Relaxed structures: P-3m1 La2O2Se(01-11) on F-43m SiGe(110)

2 cells of La2O2Se(01-11) on 3 of SiGe(110), with [2-1-10] along [1-10]; the film is strained by +4.0% and −4.0% in the plane and +0.4% along its normal. The learned potential PET-MAD placed the film on the substrate, for up to three pairs of terminations. DFT then relaxed up to 6 Å on each side of the interface, with the rest of the substrate held and the rest of the film rigid, and the same atoms of each slab alone.

The interface (36 Ge, 6 H, 24 La, 24 O, 12 Se and 36 Si atoms), relaxed in r2SCAN+rVV10:
138
Lattice="3.9106 0 0 0 16.5915 0 0 0 56" pbc="T T F"
H 0.014 0.519 7.037
H 1.962 3.64 7.008
H 0.014 6.05 7.037
H 1.962 9.171 7.008
H 0.014 11.581 7.037
H 1.962 14.701 7.008
Si 0.007 1.399 8.245
Si 0.007 6.929 8.245
Si 0.007 12.46 8.245
Ge 1.963 2.748 8.26
Ge 1.963 8.278 8.26
Ge 1.963 13.809 8.26
Ge 0.007 0.002 10.18
Si 1.961 4.153 10.179
Ge 0.007 5.533 10.18
Si 1.961 9.684 10.179
Ge 0.007 11.063 10.18
Si 1.961 15.214 10.179
Si 0.003 1.384 12.132
Ge 1.959 2.767 12.134
Si 0.003 6.914 12.132
Ge 1.959 8.297 12.134
Si 0.003 12.445 12.132
Ge 1.959 13.828 12.134
Ge 0 0 14.088
Si 1.955 4.148 14.088
Ge 0 5.53 14.088
Si 1.955 9.678 14.088
Ge 0 11.061 14.088
Si 1.955 15.209 14.088
Si 0 1.383 16.044
Ge 1.955 2.765 16.044
Si 0 6.913 16.044
Ge 1.955 8.296 16.044
Si 0 12.444 16.044
Ge 1.955 13.826 16.044
Ge 0 0 17.999
Si 1.955 4.148 17.999
Ge 0 5.53 17.999
Si 1.955 9.678 17.999
Ge 0 11.061 17.999
Si 1.955 15.209 17.999
Si 0 1.383 19.954
Ge 1.955 2.765 19.954
Si 0 6.913 19.954
Ge 1.955 8.296 19.954
Si 0 12.444 19.954
Ge 1.955 13.826 19.954
Ge 0 0 21.91
Si 1.955 4.148 21.91
Ge 0 5.53 21.91
Si 1.955 9.678 21.91
Ge 0 11.061 21.91
Si 1.955 15.209 21.91
Si 0 1.383 23.865
Ge 1.955 2.765 23.865
Si 0 6.913 23.865
Ge 1.955 8.296 23.865
Si 0 12.444 23.865
Ge 1.955 13.826 23.865
Si 1.955 4.155 25.812
Ge 0 5.517 25.779
Si 1.955 9.681 25.846
Si 1.955 15.198 25.83
Ge 0 16.577 25.809
Ge 3.91 11.088 25.877
Ge 1.955 2.728 27.724
Si 0 6.877 27.725
Si 0 1.348 27.765
Ge 1.955 8.261 27.784
Si 0 12.509 27.859
Ge 1.955 13.904 27.868
Ge 0 5.445 29.589
Ge 0 10.859 29.627
Si 1.955 4.081 29.73
Si 1.956 15.491 29.661
Ge 0 0.271 29.889
Si 1.955 9.441 29.864
O 1.955 3.303 31.228
O 0 11.565 31.403
La 1.955 12.558 32.324
La 3.91 4.26 32.43
La 1.955 0.771 32.478
Se 1.955 6.607 32.539
La 3.91 9.088 32.551
Se 3.91 14.908 32.585
O 3.91 2.018 33.327
O 1.955 10.299 33.368
O 3.91 4.655 34.746
O 1.955 12.939 34.681
La 1.954 5.829 35.51
La 3.91 14.109 35.488
Se 1.955 0.011 35.575
Se 3.91 8.306 35.596
La 3.91 2.447 35.794
La 1.955 10.766 35.773
O 1.955 3.61 36.605
O 0 11.918 36.596
O 1.952 6.326 37.864
O 3.908 14.621 37.864
La 3.908 7.466 38.657
La 1.952 15.762 38.657
Se 3.909 1.654 38.812
Se 1.954 9.95 38.812
La 1.958 4.144 38.971
La 0.002 12.439 38.971
O 0.001 5.284 39.766
O 1.956 13.579 39.766
O 3.908 7.949 41.042
O 1.952 16.245 41.042
La 3.908 0.794 41.835
La 1.952 9.089 41.835
Se 1.954 3.277 41.99
Se 3.909 11.573 41.99
La 0.002 5.767 42.149
La 1.958 14.063 42.149
O 1.956 6.907 42.944
O 0.001 15.203 42.944
O 3.908 1.277 44.22
O 1.952 9.573 44.22
La 1.952 2.42 44.958
La 3.907 10.716 44.958
Se 3.907 4.914 45.143
Se 1.951 13.21 45.143
La 1.954 7.383 45.347
La 3.909 15.679 45.347
O 1.955 0.236 46.113
O 3.91 8.532 46.113
O 1.955 2.961 47.259
O 0 11.257 47.259
La 3.908 4.037 48.055
La 1.952 12.332 48.055
La 1.955 0.768 48.446
Se 1.955 6.492 48.443
La 3.91 9.064 48.446
Se 0 14.787 48.443
O 0 1.881 49.008
O 1.956 10.176 49.008

The strained slab of P-3m1 La2O2Se(01-11) alone (24 La, 24 O and 12 Se atoms), relaxed in r2SCAN+rVV10:
60
Lattice="3.9106 0 0 0 16.5915 0 0 0 30.24" pbc="T T F"
O 1.95 3.072 6.491
O 3.905 11.368 6.491
La 3.905 4.189 7.055
Se 1.95 6.761 7.057
La 1.95 12.485 7.055
Se 3.905 15.057 7.056
La 1.95 0.915 7.443
La 3.905 9.211 7.443
O 3.905 1.992 8.24
O 1.95 10.287 8.241
O 3.905 4.737 9.395
O 1.95 13.033 9.395
La 1.949 5.89 10.158
La 3.905 14.186 10.157
Se 1.949 0.063 10.369
Se 3.905 8.359 10.369
La 3.905 2.545 10.553
La 1.95 10.841 10.553
O 1.95 3.704 11.313
O 3.905 12 11.313
O 1.947 6.37 12.578
O 3.903 14.665 12.578
La 3.903 7.51 13.371
La 1.947 15.806 13.371
Se 3.904 1.698 13.526
Se 1.949 9.993 13.526
La 1.952 4.188 13.685
La 3.908 12.483 13.685
O 3.907 5.328 14.48
O 1.951 13.623 14.48
O 3.903 7.993 15.756
O 1.947 16.289 15.756
La 3.903 0.838 16.549
La 1.947 9.133 16.549
Se 1.949 3.321 16.704
Se 3.904 11.617 16.704
La 3.908 5.811 16.863
La 1.952 14.107 16.863
O 1.951 6.951 17.658
O 3.907 15.247 17.658
O 3.903 1.321 18.934
O 1.947 9.617 18.934
La 1.946 2.464 19.672
La 3.902 10.76 19.672
Se 3.902 4.958 19.857
Se 1.946 13.254 19.857
La 1.949 7.427 20.061
La 3.904 15.723 20.061
O 1.95 0.28 20.827
O 3.905 8.576 20.827
O 1.95 3.005 21.973
O 3.905 11.301 21.973
La 3.903 4.081 22.769
La 1.947 12.377 22.769
La 1.95 0.812 23.159
Se 1.95 6.536 23.157
La 3.905 9.108 23.159
Se 3.905 14.831 23.157
O 3.906 1.925 23.722
O 1.951 10.22 23.722
